Relaxed structures: P63/mcm Zr5Al3C(10-10) on P21/m TaSe3(001)

3 cells of Zr5Al3C(10-10) on 4 of TaSe3(001), with [1-213] along [100]; the film is strained by +2.0% and −2.6% in the plane and +0.1% along its normal. The learned potential PET-MAD placed the film on the substrate, for up to three pairs of terminations. DFT then relaxed up to 6 Å on each side of the interface, with the rest of the substrate held and the rest of the film rigid, and the same atoms of each slab alone.

The strained slab of P63/mcm Zr5Al3C(10-10) alone (36 Al, 12 C and 60 Zr atoms), relaxed in r2SCAN+rVV10:
108
Lattice="0 9.8762 0 -14.064 0 0 0 0 26.88" pbc="T T F"
Al -2.607 2.299 6.926
Al -12.306 3.182 6.926
Al -7.297 5.592 6.926
Al -2.929 6.473 6.926
Al -11.983 8.884 6.926
Al -7.618 9.766 6.926
Zr -7.46 2.741 7.335
Zr -12.15 6.034 7.334
Zr -2.774 9.324 7.334
Zr -5.113 1.096 7.564
Zr -9.8 4.385 7.565
Zr -0.424 7.679 7.564
Zr -10.434 1.022 8.278
Zr -13.857 1.169 8.278
Zr -1.058 4.313 8.277
Zr -4.481 4.463 8.277
Zr -5.746 7.606 8.278
Zr -9.169 7.754 8.277
Zr -7.549 0.099 9.846
C -12.146 1.095 9.839
Zr -2.678 2.092 9.845
Al -5.955 2.62 9.831
C -0.426 2.741 9.831
Al -8.959 2.862 9.834
Zr -12.237 3.39 9.846
C -2.77 4.387 9.839
Zr -7.366 5.384 9.845
Al -10.644 5.912 9.831
C -5.114 6.034 9.831
Al -13.648 6.154 9.833
Zr -2.861 6.683 9.846
C -7.458 7.679 9.839
Zr -12.054 8.676 9.845
Al -1.268 9.204 9.83
C -9.802 9.326 9.83
Al -4.271 9.447 9.833
Zr -10.432 1.009 11.452
Zr -13.86 1.181 11.451
Zr -1.056 4.301 11.452
Zr -4.484 4.473 11.451
Zr -5.744 7.593 11.452
Zr -9.172 7.765 11.451
Zr -5.116 1.096 12.179
Zr -9.804 4.388 12.179
Zr -0.428 7.68 12.179
Zr -7.455 2.741 12.301
Zr -12.143 6.033 12.301
Zr -2.767 9.325 12.301
Al -2.573 2.276 12.738
Al -12.346 3.205 12.737
Al -7.261 5.568 12.738
Al -2.97 6.497 12.737
Al -11.949 8.86 12.738
Al -7.658 9.79 12.737
Al -9.599 2.278 14.146
Al -5.308 3.207 14.144
Al -0.223 5.57 14.146
Al -9.996 6.499 14.144
Al -4.911 8.862 14.146
Al -0.62 9.791 14.144
Zr -0.428 2.743 14.581
Zr -5.116 6.035 14.581
Zr -9.804 9.327 14.581
Zr -12.141 1.096 14.703
Zr -2.765 4.388 14.703
Zr -7.453 7.68 14.703
Zr -3.4 1.02 15.415
Zr -6.821 1.173 15.411
Zr -8.088 4.312 15.415
Zr -11.509 4.465 15.411
Zr -12.776 7.604 15.415
Zr -2.133 7.757 15.411
Zr -0.527 0.101 17.029
C -5.112 1.094 17.003
Zr -9.695 2.084 17.031
Al -12.97 2.601 17.021
C -7.456 2.742 17.008
Al -1.943 2.881 17.026
Zr -5.215 3.393 17.029
C -9.8 4.386 17.003
Zr -0.319 5.376 17.031
Al -3.594 5.893 17.021
C -12.144 6.034 17.008
Al -6.631 6.173 17.026
Zr -9.903 6.685 17.029
C -0.424 7.678 17.003
Zr -5.007 8.668 17.031
Al -8.282 9.185 17.021
C -2.768 9.326 17.008
Al -11.319 9.465 17.026
Zr -3.396 1.02 18.576
Zr -6.827 1.166 18.573
Zr -8.084 4.312 18.576
Zr -11.515 4.458 18.573
Zr -12.772 7.604 18.576
Zr -2.139 7.75 18.573
Zr -12.152 1.097 19.285
Zr -2.776 4.389 19.285
Zr -7.464 7.681 19.285
Zr -0.409 2.749 19.466
Zr -5.097 6.041 19.466
Zr -9.785 9.333 19.466
Al -9.627 2.306 19.932
Al -5.314 3.196 19.924
Al -0.251 5.598 19.932
Al -10.002 6.488 19.924
Al -4.939 8.891 19.932
Al -0.626 9.78 19.924
